Relaxed point defects in La2ZrO5 (Pnma)

Each is one defect in a periodic cell, named by the atoms that it adds and removes. Nearby atoms may have rearranged, and its site needn't be the most stable one. Unless it was free, the lattice is the bulk crystal's, which may come from another functional.

La in place of one O atom (La33O79Zr16, charge -4, atomic moments summing to 0.4 μB), loosely relaxed in r2SCAN:
128
Lattice="7.7648 -7.8136 0 7.7648 7.8136 0 0 0 16.5256" pbc="T T T"
O 6.591 -2.71 0.043
O 6.59 4.664 0.045
O 9.067 -0.953 0.06
O 9.061 2.905 0.058
O 6.678 0.974 0.167
O 4.366 -0.699 0.299
O 4.372 2.647 0.3
O 12.504 -0.989 0.463
O 12.508 2.951 0.469
Zr 12.634 0.98 1.091
Zr 4.841 -2.574 1.219
Zr 4.841 4.521 1.223
La 8.683 -6.836 1.346
La 8.652 -2.94 1.457
La 8.689 0.977 1.521
La 8.653 4.893 1.455
Zr 5.053 0.979 1.731
O 11.024 0.978 2.495
O 3.249 -2.945 2.583
O 11.013 -2.916 2.583
O 3.191 0.978 2.598
O 13.957 0.978 2.726
O 8.674 -4.933 2.84
O 6.304 -3.076 2.752
O 6.301 5.03 2.753
O 8.674 6.886 2.838
O 8.657 -1.03 2.912
O 8.656 2.985 2.912
O 6.612 0.977 2.973
La 2.965 -0.984 4.005
La 10.682 -0.999 3.998
La 2.964 2.937 4.007
La 10.68 2.953 3.999
La 6.768 -4.908 4.175
La 6.7 -1.064 4.193
La 14.535 -0.95 4.175
La 6.698 3.017 4.193
O 12.52 -0.961 5.396
O 12.519 2.915 5.397
O 10.028 -2.878 5.493
O 4.742 -1.008 5.507
O 2.307 0.976 5.524
O 10.043 0.977 5.501
O 4.741 2.962 5.508
O 10.025 4.833 5.492
O 7.113 -6.836 5.776
O 7.097 -3.023 5.768
O 7.061 0.976 5.836
O 7.095 4.977 5.768
La 4.817 -2.952 6.905
La 12.58 -2.907 6.905
La 4.814 0.977 6.909
La 12.53 0.977 6.859
Zr 8.73 -2.93 7.045
Zr 8.714 0.976 7.034
Zr 8.73 4.884 7.045
Zr 0.995 0.976 7.051
O 8.59 -4.885 7.739
O 8.454 -0.979 7.699
O 8.452 2.932 7.696
O 8.589 6.839 7.74
O 10.494 -2.883 8.22
O 2.748 0.976 8.233
O 10.484 0.976 8.243
O 10.494 4.836 8.22
O 5.028 -4.918 8.283
O 5.02 -0.999 8.326
O 12.792 -0.942 8.284
O 5.02 2.953 8.327
O 7.064 -6.837 8.843
O 7.008 -2.974 8.752
O 7.009 4.927 8.753
O 6.999 0.976 8.875
Zr 6.838 -1.017 9.385
Zr 6.839 2.971 9.384
Zr 6.771 -4.902 9.48
Zr 14.537 -0.958 9.48
La 10.599 -4.859 9.556
La 2.836 -1.003 9.559
La 10.76 2.915 9.65
La 10.759 -0.964 9.651
O 8.454 -0.986 10.731
O 8.456 2.936 10.729
O 8.398 -4.84 10.771
O 8.399 6.794 10.771
O 5.444 -4.919 11.019
O 5.592 -1.023 11.01
O 13.212 -0.942 11.021
O 5.594 2.978 11.011
O 3.022 -2.919 11.066
O 10.788 -2.944 11.066
O 2.943 0.977 11.055
O 10.742 0.976 11.145
La 4.956 0.979 12.053
La 8.715 0.975 12.241
La 8.811 -2.906 12.34
La 8.811 4.857 12.341
La 0.974 0.976 12.395
La 4.837 -2.885 12.513
La 4.837 4.838 12.514
La 12.565 0.977 12.586
O 8.938 -4.867 13.726
O 6.877 -2.798 13.657
O 1.169 -0.994 13.726
O 6.735 0.975 13.686
O 14.554 0.978 13.661
O 6.877 4.752 13.658
O 4.189 -0.85 13.776
O 9.327 -0.742 13.814
O 9.323 2.691 13.815
O 4.196 2.802 13.78
O 12.343 -1.036 13.984
O 12.342 2.99 13.985
Zr 10.375 -4.515 15.123
Zr 2.607 -1.348 15.122
La 7.293 -1.011 15.122
La 7.284 2.964 15.124
La 6.767 -4.839 15.182
La 4.731 0.972 15.23
La 6.765 6.794 15.184
Zr 10.813 -1.069 15.417
Zr 10.805 3.026 15.41
O 11.101 0.979 15.88
O 3.209 -2.946 16.324
O 10.981 -2.916 16.322
O 8.834 -4.798 16.469
O 1.067 -1.061 16.468
O 14.448 0.979 16.521

La in place of one Zr atom (La33O80Zr15, charge -1), loosely relaxed in r2SCAN:
128
Lattice="7.7648 -7.8136 0 7.7648 7.8136 0 0 0 16.5256" pbc="T T T"
O 6.619 -2.933 0.006
O 6.632 0.975 0.031
O 6.62 4.884 0.006
O 4.618 -0.979 0.532
O 12.392 -0.978 0.511
O 4.619 2.929 0.531
O 12.39 2.928 0.513
Zr 4.84 -2.933 1.145
Zr 12.605 -2.932 1.145
Zr 12.6 0.976 1.139
Zr 4.844 0.975 1.165
La 8.622 -6.837 1.401
La 8.66 -2.938 1.376
La 8.698 0.978 1.358
La 8.663 4.878 1.378
O 3.177 0.974 2.422
O 3.213 -2.971 2.48
O 10.977 -2.89 2.478
O 11.002 0.972 2.524
O 6.12 -2.897 2.737
O 13.933 0.973 2.676
O 6.119 4.85 2.738
O 8.595 -0.967 2.848
O 6.069 0.974 2.799
O 8.61 -4.876 2.9
O 8.596 2.914 2.851
O 8.611 6.824 2.897
La 2.925 -0.969 3.978
La 10.588 -1.006 4.039
La 2.926 2.92 3.976
La 10.587 2.954 4.035
La 6.67 -4.874 4.172
La 14.439 -0.99 4.174
La 6.76 -0.99 4.262
La 6.763 2.94 4.258
O 2.59 0.976 5.343
O 4.773 -1.047 5.383
O 12.441 -1.028 5.378
O 4.775 3.001 5.383
O 12.439 2.975 5.375
O 6.856 -6.838 5.55
O 9.983 -2.978 5.485
O 10.048 0.975 5.535
O 9.984 4.926 5.487
O 7.135 0.977 5.724
O 7.12 -2.992 5.755
O 7.119 4.938 5.757
La 4.771 0.976 6.838
La 12.45 0.976 6.815
La 4.846 -2.938 6.923
La 12.608 -2.925 6.931
La 8.7 -6.839 7.027
Zr 8.745 -2.921 7.114
Zr 8.714 0.974 7.119
Zr 8.746 4.869 7.114
O 8.474 -0.983 7.714
O 8.481 2.931 7.719
O 8.551 -4.75 7.979
O 8.552 6.698 7.98
O 10.55 -2.875 8.236
O 10.553 4.828 8.234
O 5.056 -4.938 8.274
O 5.028 -0.959 8.289
O 12.822 -0.923 8.274
O 2.91 0.972 8.299
O 10.468 0.972 8.272
O 5.028 2.908 8.292
O 6.926 -2.901 8.811
O 7.055 0.975 8.802
O 6.926 4.85 8.81
O 7.015 -6.839 8.993
Zr 6.784 -0.967 9.445
Zr 6.783 2.917 9.447
Zr 6.8 -4.866 9.473
Zr 6.8 6.815 9.473
La 2.965 -0.984 9.621
La 2.96 2.932 9.612
La 10.803 -0.978 9.662
La 10.795 2.927 9.66
O 8.44 -0.982 10.774
O 8.441 2.933 10.775
O 8.385 -4.848 10.87
O 8.384 6.797 10.87
O 5.452 -4.856 11.04
O 13.214 -1.007 11.038
O 3.042 -2.925 11.144
O 10.807 -2.943 11.144
O 5.522 -0.955 11.052
O 3.018 0.977 11.149
O 5.525 2.905 11.056
O 10.802 0.974 11.159
La 8.794 -2.917 12.294
La 1.01 0.973 12.272
La 8.763 0.975 12.259
La 8.798 4.869 12.294
La 4.904 -2.921 12.502
La 4.878 0.973 12.51
La 12.671 0.975 12.496
La 4.906 4.873 12.503
O 6.919 -6.836 13.642
O 6.922 -2.921 13.657
O 6.912 0.974 13.655
O 6.924 4.869 13.655
O 9.383 -4.881 13.778
O 1.621 -0.983 13.777
O 9.397 -0.956 13.762
O 9.399 2.906 13.761
O 4.548 -0.985 14.017
O 12.314 -0.975 14.011
O 4.549 2.935 14.017
O 12.316 2.926 14.011
La 6.881 -4.886 15.136
La 6.868 -0.974 15.142
La 6.872 2.923 15.142
La 6.877 6.836 15.127
Zr 2.913 -0.975 15.348
Zr 10.686 -0.978 15.343
Zr 2.914 2.925 15.349
Zr 10.687 2.928 15.343
O 3.173 0.975 15.934
O 3.145 -2.933 15.97
O 10.911 -2.93 15.97
O 10.893 0.975 15.998
O 8.917 -4.893 16.52
O 1.15 -0.973 16.521
O 8.917 -0.987 16.501
O 14.369 0.973 16.5
O 8.917 2.936 16.499

La in place of one Zr atom (La33O80Zr15, charge -2, atomic moments summing to 0.4 μB), relaxed in r2SCAN:
128
Lattice="7.7648 -7.8136 0 7.7648 7.8136 0 0 0 16.5256" pbc="T T T"
O 6.61 -2.94 0.005
O 6.624 0.973 0.036
O 4.628 -0.979 0.502
O 12.41 -0.98 0.502
O 4.612 2.927 0.544
O 12.374 2.928 0.534
Zr 4.821 -2.925 1.158
Zr 4.821 0.967 1.181
Zr 12.616 0.97 1.151
Zr 4.856 4.884 1.16
La 8.625 -6.843 1.395
La 8.641 -2.931 1.39
La 8.689 0.968 1.363
La 8.655 4.885 1.37
O 3.165 0.958 2.431
O 3.201 -2.954 2.477
O 10.978 -2.872 2.467
O 11.003 0.937 2.508
O 6.131 -2.913 2.725
O 13.952 1.011 2.675
O 6.142 4.817 2.733
O 6.068 0.99 2.794
O 8.613 2.905 2.837
O 8.569 6.817 2.805
O 8.63 -4.872 2.893
O 8.579 -0.966 2.868
La 10.597 -1.01 4.042
La 2.953 2.927 3.975
La 10.625 2.942 4.011
La 2.776 -0.974 4.108
La 6.7 -4.867 4.192
La 6.696 -0.979 4.232
La 14.495 -0.979 4.238
La 6.785 2.943 4.273
O 4.726 -1.05 5.4
O 12.442 -1.035 5.393
O 2.645 1.072 5.376
O 4.796 3.017 5.387
O 12.464 2.978 5.365
O 9.973 -2.976 5.471
O 10.056 0.976 5.536
O 10.049 4.762 5.492
O 6.811 -6.791 5.581
O 7.105 -2.951 5.748
O 7.125 0.955 5.723
O 7.089 4.879 5.773
La 4.752 0.988 6.837
La 12.429 0.982 6.796
La 4.832 -2.947 6.916
La 4.858 4.887 6.94
La 0.928 0.908 6.998
Zr 8.738 -2.921 7.098
Zr 8.708 0.991 7.114
Zr 8.755 4.918 7.066
O 8.476 -0.977 7.714
O 8.46 2.955 7.694
O 8.537 -4.758 7.939
O 8.566 6.681 8.093
O 10.54 -2.873 8.23
O 10.556 4.837 8.23
O 5.055 -4.946 8.276
O 5.034 -0.956 8.299
O 12.82 -0.903 8.285
O 2.896 0.961 8.3
O 10.453 0.984 8.279
O 5.018 2.899 8.308
O 6.932 -2.901 8.804
O 7.075 0.981 8.81
O 6.879 4.858 8.817
O 7.036 -6.843 9.03
Zr 6.791 -0.967 9.432
Zr 6.79 2.927 9.438
Zr 6.804 -4.871 9.458
Zr 6.797 6.816 9.49
La 2.947 -0.984 9.61
La 2.925 2.926 9.587
La 10.795 -0.974 9.657
La 10.788 2.936 9.651
O 8.455 -0.988 10.77
O 8.456 2.945 10.765
O 8.394 -4.833 10.856
O 8.363 6.787 10.915
O 5.464 -4.853 11.04
O 10.813 -2.952 11.137
O 3.051 -2.919 11.145
O 5.558 -0.954 11.067
O 13.197 -1.004 11.055
O 3.016 0.98 11.149
O 5.562 2.902 11.076
O 10.798 0.983 11.158
La 8.757 0.975 12.246
La 8.805 -2.912 12.29
La 1.005 0.976 12.264
La 8.807 4.865 12.305
La 4.921 -2.92 12.492
La 4.886 0.975 12.499
La 12.665 0.978 12.495
La 4.913 4.867 12.493
O 6.917 -6.835 13.636
O 6.933 -2.915 13.655
O 9.415 -0.95 13.749
O 6.916 0.971 13.66
O 9.416 2.893 13.749
O 6.927 4.864 13.657
O 9.387 -4.88 13.774
O 1.636 -0.974 13.76
O 4.553 -0.984 14.005
O 12.323 -0.976 14.008
O 4.551 2.928 14.016
O 12.327 2.931 14.016
La 6.884 -4.879 15.129
La 6.872 6.835 15.13
La 6.849 -0.974 15.158
La 6.858 2.915 15.152
Zr 2.916 -0.973 15.344
Zr 10.692 -0.978 15.341
Zr 2.914 2.929 15.348
Zr 10.689 2.921 15.343
O 3.169 0.977 15.939
O 3.146 -2.936 15.958
O 10.925 -2.929 15.952
O 10.904 0.971 15.991
O 8.918 -4.88 16.515
O 1.15 -0.972 16.487
O 8.918 -0.992 16.496
O 14.371 0.981 16.49
O 8.917 2.924 16.487
O 6.619 4.88 16.52

Zr in place of one O atom (La32O79Zr17, charge +2), loosely relaxed in r2SCAN:
128
Lattice="7.7648 -7.8136 0 7.7648 7.8136 0 0 0 16.5256" pbc="T T T"
O 8.916 -4.895 0.035
O 9.098 -1.038 0.045
O 1.093 -0.942 0.022
O 14.356 0.988 0.01
O 8.995 2.922 0.026
O 6.61 4.808 0.019
O 4.456 -0.782 0.304
O 12.407 -0.952 0.529
O 12.441 2.999 0.549
Zr 4.801 -2.812 1.082
O 4.411 2.942 1.069
Zr 12.625 -2.914 1.235
Zr 12.589 1.015 1.166
Zr 4.805 1.027 1.433
La 8.514 -6.852 1.492
La 8.532 -2.909 1.53
La 8.579 0.988 1.458
La 8.584 4.892 1.46
O 3.221 -2.84 2.46
O 10.937 -2.788 2.516
O 10.95 1.008 2.487
O 3.136 0.863 2.595
O 6.132 -2.845 2.695
O 6.296 0.972 2.841
O 13.905 0.995 2.751
O 6.184 4.931 2.788
O 8.583 -4.867 2.917
O 8.567 -0.955 2.911
O 8.602 2.95 2.893
O 8.543 6.826 2.911
La 10.656 -4.851 3.961
La 10.6 -0.934 4.025
La 10.653 2.969 3.975
La 2.779 -0.987 4.107
La 6.708 -4.874 4.266
La 6.734 -0.969 4.321
La 14.464 -0.964 4.29
La 6.778 2.946 4.322
O 4.69 -0.969 5.404
O 12.444 -0.954 5.412
O 4.714 2.93 5.372
O 12.462 2.93 5.394
O 10.009 -2.94 5.481
O 2.195 1.019 5.466
O 9.995 1.041 5.496
O 9.978 4.845 5.499
O 7.055 -6.81 5.757
O 7.065 -2.965 5.756
O 7.067 0.994 5.793
O 7.056 4.915 5.791
La 4.737 -2.938 6.877
La 12.483 -2.919 6.858
La 4.788 0.985 6.9
La 12.528 0.979 6.906
Zr 8.714 -6.824 7.061
Zr 8.716 -2.941 7.067
Zr 8.736 0.99 7.082
Zr 8.701 4.883 7.102
O 8.437 -0.973 7.657
O 8.432 2.927 7.714
O 8.534 6.85 7.726
O 8.547 -4.891 7.756
O 10.468 -2.891 8.234
O 2.733 0.969 8.205
O 10.473 4.847 8.243
O 5.026 -4.873 8.278
O 5.028 -1.001 8.277
O 12.8 -0.992 8.289
O 10.478 0.974 8.271
O 5.023 2.966 8.297
O 6.993 -6.838 8.775
O 7.087 -2.969 8.788
O 6.962 0.976 8.85
O 7.111 4.913 8.844
Zr 6.836 -1.016 9.348
Zr 6.786 -4.903 9.423
Zr 14.556 -0.963 9.438
Zr 6.82 2.957 9.387
La 10.656 -4.883 9.554
La 2.896 -0.992 9.563
La 10.791 -0.981 9.659
La 10.783 2.93 9.669
O 8.455 -0.933 10.747
O 8.414 -4.953 10.785
O 8.454 2.854 10.763
O 8.426 6.915 10.778
O 5.477 -4.853 11.001
O 5.591 -1.115 10.981
O 13.254 -1.06 11.038
O 10.776 -2.969 11.123
O 2.975 -2.911 11.144
O 3.095 0.976 11.061
O 5.602 3.024 11.056
O 10.826 0.968 11.186
La 5.126 0.912 12.041
La 8.71 -2.979 12.138
La 8.659 4.9 12.144
La 8.834 0.97 12.266
La 1.169 0.977 12.387
La 4.841 -2.917 12.51
La 12.585 -2.926 12.536
La 12.767 0.992 12.461
O 6.929 -2.952 13.621
O 6.853 4.848 13.619
O 6.985 -6.786 13.655
O 6.858 0.881 13.726
O 9.418 -4.764 13.751
O 1.387 -1.092 13.757
O 9.446 -1.033 13.805
O 9.356 2.939 13.792
O 4.389 -0.905 13.855
O 12.378 -0.918 13.974
O 12.332 2.915 13.99
O 4.587 2.521 14.202
La 7.377 -1.139 15.03
Zr 4.91 0.711 15.13
La 7.161 2.998 15.063
La 6.849 6.841 15.128
La 6.816 -4.885 15.171
Zr 2.691 -1.098 15.287
Zr 10.732 2.915 15.346
Zr 10.565 -4.847 15.386
Zr 10.849 -0.987 15.39
O 11.236 -2.971 15.807
O 3.224 -2.952 15.941
O 11.028 0.992 15.951
O 6.619 -2.819 16.507
O 6.544 0.993 16.512

Zr in place of one O atom (La32O79Zr17, charge +4), loosely relaxed in r2SCAN:
128
Lattice="7.7648 -7.8136 0 7.7648 7.8136 0 0 0 16.5256" pbc="T T T"
O 6.603 -2.886 0.042
O 8.948 -0.901 0.029
O 6.563 0.974 0.025
O 14.333 0.974 0.025
O 8.948 2.848 0.028
O 6.603 4.834 0.041
O 12.411 -0.984 0.493
O 12.41 2.934 0.494
O 4.44 -0.983 0.669
O 4.443 2.933 0.667
Zr 12.549 0.975 1.149
Zr 4.824 -2.935 1.18
Zr 12.589 -2.929 1.179
Zr 4.831 0.975 1.172
La 8.517 -6.838 1.446
La 8.688 -2.918 1.351
La 8.688 4.865 1.35
La 8.515 0.974 1.472
O 3.167 -2.981 2.501
O 10.932 -2.883 2.5
O 3.134 0.976 2.478
O 10.924 0.975 2.465
O 6.042 -2.932 2.807
O 6.098 0.974 2.787
O 13.863 0.976 2.754
O 6.042 4.882 2.807
O 8.572 -4.859 2.872
O 8.555 -1.009 2.906
O 8.556 2.956 2.907
O 8.572 6.809 2.87
La 10.635 -4.848 3.908
La 2.869 -1.013 3.908
La 10.606 -0.982 3.981
La 10.607 2.932 3.98
La 6.682 -4.869 4.203
La 14.448 -0.994 4.203
La 6.706 -0.997 4.256
La 6.706 2.947 4.256
O 9.924 -2.941 5.384
O 4.664 -1.05 5.44
O 12.445 -1.044 5.425
O 4.664 3 5.441
O 12.445 2.994 5.425
O 9.924 4.891 5.384
O 10.031 0.975 5.527
O 2.295 0.976 5.565
O 7.033 -2.967 5.741
O 7.032 4.917 5.741
O 7.096 -6.838 5.774
O 7.03 0.975 5.79
La 4.569 0.975 6.661
La 12.389 0.975 6.81
La 4.837 -2.971 6.919
Zr 8.717 -2.944 6.949
La 12.601 -2.891 6.919
Zr 8.717 4.893 6.949
Zr 8.664 -6.838 7.049
Zr 8.709 0.975 7.077
O 8.36 -1.013 7.614
O 8.36 2.963 7.613
O 8.561 -4.869 7.715
O 8.56 6.819 7.716
O 10.475 -2.836 8.162
O 10.475 4.785 8.163
O 5.019 -4.967 8.272
O 12.784 -0.896 8.272
O 10.443 0.975 8.267
O 2.796 0.975 8.427
O 5.116 -0.616 8.53
O 5.115 2.566 8.529
O 6.875 -2.993 8.755
O 6.875 4.943 8.755
O 7.149 -6.838 8.864
O 7.467 0.975 9.121
Zr 7.072 -1.066 9.358
Zr 7.071 3.016 9.357
Zr 6.706 -4.935 9.476
La 10.32 -4.705 9.492
La 2.555 -1.16 9.494
Zr 14.47 -0.928 9.475
La 10.846 -0.95 9.733
La 10.847 2.899 9.734
Zr 4.911 0.975 9.964
O 8.348 -4.833 10.828
O 8.525 -1.232 10.756
O 8.524 3.182 10.755
O 8.347 6.782 10.829
O 5.382 -4.982 11
O 13.146 -0.883 11
O 10.934 -3.025 11.078
O 3.17 -2.84 11.079
O 5.818 -0.479 11.075
O 5.817 2.431 11.075
O 10.61 0.975 11.227
La 8.38 0.975 11.999
La 8.702 -6.838 12.378
La 8.992 -2.967 12.457
La 5.049 -2.893 12.466
La 5.048 4.841 12.464
La 8.993 4.917 12.457
La 12.467 0.974 12.625
La 4.598 0.974 13.198
O 6.845 -6.839 13.629
O 7.03 -3.019 13.646
O 7.028 4.967 13.645
O 9.642 -5.028 13.673
O 1.879 -0.835 13.672
O 6.804 0.973 13.686
O 9.286 -0.947 13.808
O 9.287 2.896 13.806
O 12.261 -1.132 13.947
O 12.262 3.08 13.948
O 4.653 -1.188 14.13
O 4.653 3.137 14.128
La 6.998 -0.991 15.116
La 6.999 2.939 15.113
La 6.722 -4.877 15.218
La 14.486 -0.988 15.217
Zr 10.646 -0.967 15.339
Zr 10.646 2.915 15.339
Zr 10.694 -4.853 15.44
Zr 2.928 -1.011 15.44
O 3.464 0.974 15.654
O 11.096 0.974 15.809
O 3.051 -2.966 16.044
O 10.816 -2.899 16.045
O 8.904 -4.955 16.464
O 1.138 -0.91 16.464

Zr in place of one O atom (La32O79Zr17, charge +6), loosely relaxed in r2SCAN:
128
Lattice="7.7648 -7.8136 0 7.7648 7.8136 0 0 0 16.5256" pbc="T T T"
O 6.598 -2.89 0.028
O 6.566 0.977 0.017
O 14.331 0.977 0.005
O 6.598 4.844 0.027
O 12.392 -0.987 0.47
O 12.392 2.941 0.47
O 4.44 -0.967 0.619
O 4.441 2.92 0.618
Zr 4.809 -2.919 1.135
Zr 12.574 -2.941 1.134
Zr 12.541 0.977 1.111
Zr 4.837 0.977 1.169
La 8.713 -2.924 1.303
La 8.714 4.878 1.302
La 8.525 -6.837 1.426
La 8.524 0.977 1.437
O 10.925 0.977 2.445
O 3.163 -2.95 2.483
O 10.928 -2.91 2.483
O 3.148 0.976 2.508
O 13.861 0.976 2.709
O 6.016 -2.913 2.777
O 6.113 0.976 2.767
O 6.015 4.867 2.777
O 8.573 -4.86 2.855
O 8.561 -1.023 2.858
O 8.56 2.977 2.858
O 8.573 6.813 2.855
La 10.62 -4.836 3.921
La 2.855 -1.024 3.921
La 10.596 -0.99 3.926
La 10.595 2.943 3.926
La 6.626 -4.839 4.096
La 14.391 -1.022 4.096
La 6.715 -1.024 4.195
La 6.714 2.978 4.195
O 9.964 -2.927 5.41
O 4.693 -1.058 5.416
O 12.42 -1.031 5.389
O 4.692 3.011 5.417
O 12.42 2.985 5.389
O 9.963 4.88 5.409
O 9.996 0.976 5.495
O 7.006 -6.837 5.66
O 7.051 -3.005 5.714
O 7.018 0.977 5.742
O 7.051 4.958 5.715
O 2.345 0.977 5.797
La 4.759 0.977 6.593
La 12.322 0.976 6.755
Zr 8.451 -6.837 6.945
La 4.789 -2.998 6.861
Zr 8.712 -2.95 6.936
La 12.552 -2.861 6.862
Zr 8.711 4.903 6.936
Zr 8.704 0.977 7.03
O 8.322 -0.997 7.6
O 8.322 2.95 7.6
O 8.653 -4.915 7.715
O 8.654 6.868 7.715
O 5.047 -4.994 8.237
O 10.464 -2.799 8.169
O 12.812 -0.866 8.238
O 10.464 4.752 8.168
O 10.394 0.976 8.254
O 4.871 -0.543 8.551
O 4.871 2.496 8.551
O 6.878 -2.995 8.727
O 6.878 4.949 8.727
O 7.197 -6.837 8.833
O 7.187 0.977 9.085
Zr 7.133 -1.115 9.392
Zr 7.132 3.068 9.392
Zr 6.719 -4.933 9.461
La 10.376 -4.631 9.54
La 2.612 -1.229 9.539
Zr 14.484 -0.927 9.461
La 10.895 -0.93 9.725
La 10.895 2.882 9.722
Zr 5.101 0.976 10.002
O 8.597 -1.219 10.698
O 8.597 3.171 10.698
O 8.361 -4.808 10.811
O 3.23 0.977 10.752
O 8.362 6.761 10.811
O 5.406 -4.978 10.977
O 13.172 -0.882 10.978
O 10.951 -3.04 11.058
O 3.188 -2.821 11.056
O 5.887 -0.594 11.08
O 5.886 2.547 11.08
O 10.657 0.977 11.215
La 8.495 0.976 12.129
La 8.713 -6.837 12.32
La 9.01 -2.965 12.471
La 5.082 -2.898 12.467
La 5.081 4.853 12.466
La 9.012 4.918 12.469
La 12.504 0.977 12.625
La 4.559 0.977 13.187
O 6.872 -6.837 13.613
O 9.699 -5.03 13.607
O 7.057 -3.017 13.637
O 1.936 -0.831 13.606
O 7.058 4.971 13.636
O 6.753 0.977 13.671
O 9.294 -0.887 13.759
O 9.295 2.841 13.757
O 12.268 -1.129 13.928
O 12.267 3.083 13.927
O 4.673 -1.179 14.097
O 4.673 3.134 14.097
La 6.971 -0.985 15.116
La 6.972 2.939 15.116
La 6.725 -4.882 15.206
La 14.491 -0.978 15.207
Zr 10.654 -0.957 15.319
Zr 10.654 2.911 15.318
Zr 2.937 -1.003 15.407
Zr 2.937 2.957 15.407
O 3.49 0.977 15.577
O 11.103 0.977 15.789
O 3.047 -2.961 16.008
O 10.812 -2.899 16.008
O 8.916 -4.969 16.422
O 1.152 -0.891 16.422
O 8.954 -0.901 16.515
O 8.954 2.855 16.514

Zr in place of one O atom (La32O79Zr17, charge -2), loosely relaxed in r2SCAN:
128
Lattice="7.7648 -7.8136 0 7.7648 7.8136 0 0 0 16.5256" pbc="T T T"
O 6.619 -2.935 0.027
O 8.992 -0.98 0.042
O 6.648 0.976 0.038
O 14.362 0.978 0.03
O 8.992 2.933 0.042
O 6.619 4.889 0.028
O 4.623 -0.869 0.451
O 4.621 2.822 0.451
O 12.375 -0.999 0.595
O 12.375 2.953 0.595
Zr 4.819 -2.856 1.114
Zr 4.818 4.809 1.113
Zr 12.593 0.976 1.154
La 8.663 -6.837 1.375
La 8.661 -2.946 1.39
Zr 4.871 0.977 1.391
La 8.58 0.976 1.42
La 8.661 4.899 1.39
O 10.974 -2.991 2.507
O 3.208 -2.872 2.508
O 10.95 0.976 2.511
O 3.221 0.977 2.649
O 6.1 -2.893 2.766
O 13.838 0.977 2.796
O 6.1 4.847 2.765
O 8.583 -4.882 2.889
O 8.616 -1.025 2.903
O 6.323 0.976 2.875
O 8.614 2.978 2.903
O 8.583 6.835 2.888
La 10.645 -0.979 3.97
La 10.641 2.928 3.974
La 10.583 -4.871 4.081
La 2.818 -0.99 4.081
La 6.698 -4.883 4.207
La 14.463 -0.978 4.207
La 6.769 -0.994 4.286
La 6.769 2.948 4.286
O 4.72 -0.986 5.39
O 12.466 -0.973 5.395
O 4.72 2.94 5.39
O 12.467 2.927 5.396
O 9.993 -2.907 5.494
O 2.203 0.977 5.488
O 9.996 0.974 5.479
O 9.993 4.86 5.494
O 7.07 -6.837 5.739
O 7.078 -2.973 5.763
O 7.08 0.977 5.773
O 7.077 4.926 5.763
La 4.773 -2.947 6.89
La 12.538 -2.913 6.889
La 4.804 0.977 6.898
La 12.538 0.977 6.888
Zr 8.705 -6.837 7.089
Zr 8.718 -2.927 7.095
Zr 8.726 0.976 7.084
Zr 8.717 4.88 7.095
O 8.521 -4.883 7.727
O 8.455 -0.975 7.686
O 8.455 2.929 7.686
O 8.521 6.837 7.727
O 10.489 -2.899 8.236
O 2.729 0.978 8.199
O 10.488 4.852 8.236
O 5.032 -4.886 8.274
O 5.024 -0.988 8.256
O 12.796 -0.974 8.274
O 10.486 0.976 8.258
O 5.024 2.942 8.256
O 7.011 -6.837 8.775
O 7.046 -2.939 8.807
O 6.982 0.977 8.763
O 7.046 4.893 8.807
Zr 6.79 -0.98 9.425
Zr 6.79 2.933 9.425
Zr 6.803 -4.893 9.459
Zr 6.803 6.847 9.458
La 2.954 -0.981 9.611
La 2.955 2.935 9.614
La 10.79 -0.974 9.68
La 10.79 2.927 9.68
O 8.438 -4.882 10.749
O 8.438 6.836 10.749
O 8.428 -0.92 10.751
O 8.428 2.872 10.752
O 5.48 -4.878 11.007
O 5.487 -1.114 10.974
O 13.245 -0.983 11.006
O 3.054 0.976 11.009
O 5.487 3.068 10.974
O 3.003 -2.94 11.124
O 10.769 -2.919 11.125
O 10.814 0.977 11.182
La 8.719 -2.937 12.218
La 8.718 4.891 12.217
La 4.97 0.977 12.301
La 8.779 0.976 12.314
La 1.21 0.978 12.454
La 12.746 0.977 12.484
La 4.831 -2.872 12.584
La 4.83 4.825 12.586
O 6.896 -2.96 13.613
O 6.896 4.914 13.614
O 6.968 -6.838 13.661
O 9.218 -4.744 13.724
O 1.454 -1.117 13.724
O 6.917 0.978 13.735
O 9.374 -0.992 13.798
O 9.372 2.945 13.799
O 4.654 -0.967 14.011
O 12.331 -0.945 14.017
O 4.653 2.921 14.011
O 12.331 2.899 14.017
La 6.888 -4.884 15.117
La 7.047 -1.051 15.103
La 7.045 3.005 15.105
La 6.885 6.837 15.119
Zr 4.75 0.977 15.217
Zr 10.57 -4.885 15.261
Zr 2.806 -0.974 15.261
Zr 10.726 -0.986 15.376
Zr 10.726 2.94 15.376
O 3.219 -2.941 16.001
O 10.983 -2.918 16.001
O 10.986 0.977 15.978
O 8.887 -4.903 16.523
O 1.122 -0.956 16.522
